Relaxed structures from a DFT study of a free-standing (110) film of 6 cation layers cut from tetragonal (P42/nmc) Hf0.5Zr0.5O2; indexed on a 3.6 × 3.6 × 5.2 Å cell, Hf and Zr in alternate planes, with 3 H2O taken up on each face per 26 Å² cell

They can include metastable forms, forms that only their symmetry keeps from distorting, and reference structures, such as a clean host or a free molecule. Many lattices were held, and may come from another functional. Learned potentials proposed many of the starting structures, and made any amorphous part.

A film (12 H, 6 Hf, 30 O and 6 Zr atoms), relaxed in r2SCAN+rVV10:
54
Lattice="5.0625 0 0 0 5.1806 0 0 0 34.7" pbc="T T F"
H 4.707 1.242 6.979
O 4.973 1.871 7.655
H 4.283 1.806 8.358
H 1.388 3.624 9.014
H 0.957 1.134 9.051
H 2.793 2.416 9.835
O 1.617 3.48 9.938
H 4.874 4.987 9.903
O 0.947 0.919 10
O 3.507 1.734 9.957
O 4.176 4.294 10.032
Zr 2.59 0.017 11.108
Hf 0.006 2.614 11.157
O 1.205 4.123 12.324
O 3.925 1.074 12.368
O 1.384 1.547 12.374
O 3.734 3.648 12.414
Hf 2.561 2.576 13.677
Zr 0.042 5.175 13.653
O 1.285 1.05 14.933
O 3.819 1.553 14.932
O 1.315 3.628 14.913
O 3.861 4.133 14.949
Zr 2.572 0.003 16.193
Hf 0.035 2.598 16.188
O 1.294 4.136 17.447
O 3.827 1.054 17.465
O 1.298 1.566 17.459
O 3.829 3.621 17.458
Zr 0.034 0 18.723
Hf 2.568 2.592 18.727
O 1.312 1.055 19.986
O 3.838 1.554 20
O 1.276 3.629 19.977
O 3.802 4.135 19.971
Hf 0.04 2.589 21.24
Zr 2.56 0.002 21.259
O 3.899 3.632 22.509
O 1.366 4.11 22.538
O 3.701 1.067 22.585
O 1.174 1.525 22.551
Hf 2.527 2.609 23.758
Zr 5.044 5.141 23.804
O 1.604 0.895 24.934
O 0.916 3.465 24.929
O 3.422 4.265 24.883
O 4.11 1.703 24.971
H 2.724 4.957 25.02
H 0.189 2.796 25.054
H 1.515 1.086 25.877
H 3.821 1.63 25.889
H 1.703 3.114 26.529
O 2.066 2.511 27.216
H 2.686 3.044 27.721

A film (12 H, 6 Hf, 30 O and 6 Zr atoms), relaxed in r2SCAN+rVV10:
54
Lattice="5.0625 0 0 0 5.1806 0 0 0 34.6" pbc="T T F"
H 5.004 2.974 7.006
O 0.572 2.466 7.521
H 0.898 3.079 8.217
H 1.034 1.062 8.885
H 3.784 1.586 8.867
H 2.366 2.764 9.709
H 4.892 4.922 9.738
O 0.947 0.864 9.828
O 3.505 1.67 9.787
O 1.639 3.433 9.833
O 4.194 4.231 9.873
Hf 0.026 2.579 11.001
Zr 2.572 5.11 10.955
O 3.917 1.04 12.172
O 1.381 1.496 12.21
O 1.185 4.082 12.221
O 3.716 3.604 12.251
Hf 2.51 2.567 13.521
Zr 5.058 5.161 13.499
O 1.239 1.038 14.776
O 3.777 1.538 14.762
O 1.276 3.611 14.78
O 3.814 4.12 14.79
Hf 5.046 2.579 16.034
Zr 2.52 5.167 16.038
O 3.782 1.04 17.303
O 1.251 1.552 17.304
O 3.783 3.607 17.304
O 1.251 4.124 17.304
Hf 2.516 2.581 18.573
Zr 5.044 5.168 18.57
O 1.262 1.041 19.832
O 3.787 1.541 19.844
O 1.225 3.614 19.828
O 3.75 4.122 19.818
Hf 5.052 2.571 21.087
Zr 2.506 5.165 21.108
O 3.648 1.046 22.434
O 1.121 1.503 22.398
O 3.848 3.611 22.357
O 1.316 4.088 22.387
Hf 2.475 2.586 23.607
Zr 4.992 5.118 23.652
O 3.369 4.239 24.734
O 1.553 0.873 24.782
O 4.058 1.678 24.819
O 0.862 3.442 24.776
H 0.135 2.773 24.9
H 2.671 4.931 24.87
H 1.466 1.071 25.724
H 3.779 1.594 25.739
H 1.609 3.092 26.391
O 1.938 2.484 27.088
H 2.576 2.994 27.594

A film (12 H, 6 Hf, 30 O and 6 Zr atoms), relaxed in r2SCAN+rVV10:
54
Lattice="5.0625 0 0 0 5.1806 0 0 0 34.9" pbc="T T F"
H 0.138 2.159 7.018
O 4.595 2.695 7.535
H 4.237 2.095 8.226
H 1.295 3.574 8.861
H 4.051 4.125 8.877
H 0.199 0.253 9.734
H 2.726 2.414 9.7
O 3.453 1.745 9.825
O 1.583 3.507 9.78
O 4.141 4.314 9.82
O 0.896 0.945 9.871
Zr 2.518 0.068 10.949
Hf 0.003 2.6 10.995
O 3.903 1.098 12.217
O 1.373 1.575 12.246
O 3.709 3.683 12.201
O 1.173 4.141 12.165
Zr 0.032 0.021 13.494
Hf 2.581 2.615 13.514
O 1.272 1.064 14.787
O 3.81 1.571 14.778
O 1.309 3.644 14.751
O 3.845 4.146 14.765
Zr 2.567 0.016 16.031
Hf 0.045 2.605 16.027
O 3.825 1.06 17.308
O 1.297 1.575 17.304
O 3.828 3.629 17.286
O 1.294 4.144 17.285
Zr 0.036 0.009 18.561
Hf 2.575 2.6 18.565
O 1.314 1.06 19.826
O 3.839 1.561 19.842
O 1.279 3.635 19.815
O 3.802 4.142 19.804
Zr 2.565 0.008 21.099
Hf 0.044 2.597 21.077
O 3.901 3.64 22.342
O 3.701 1.076 22.43
O 1.175 1.533 22.389
O 1.368 4.118 22.378
Hf 2.529 2.619 23.596
Zr 5.05 5.155 23.644
O 3.423 4.274 24.713
O 1.605 0.907 24.778
O 4.11 1.714 24.816
O 0.917 3.474 24.771
H 0.184 2.807 24.875
H 2.727 4.961 24.877
H 1.478 1.134 25.714
H 3.866 1.632 25.745
H 1.525 3.071 26.401
O 1.833 2.441 27.093
H 1.332 2.656 27.882
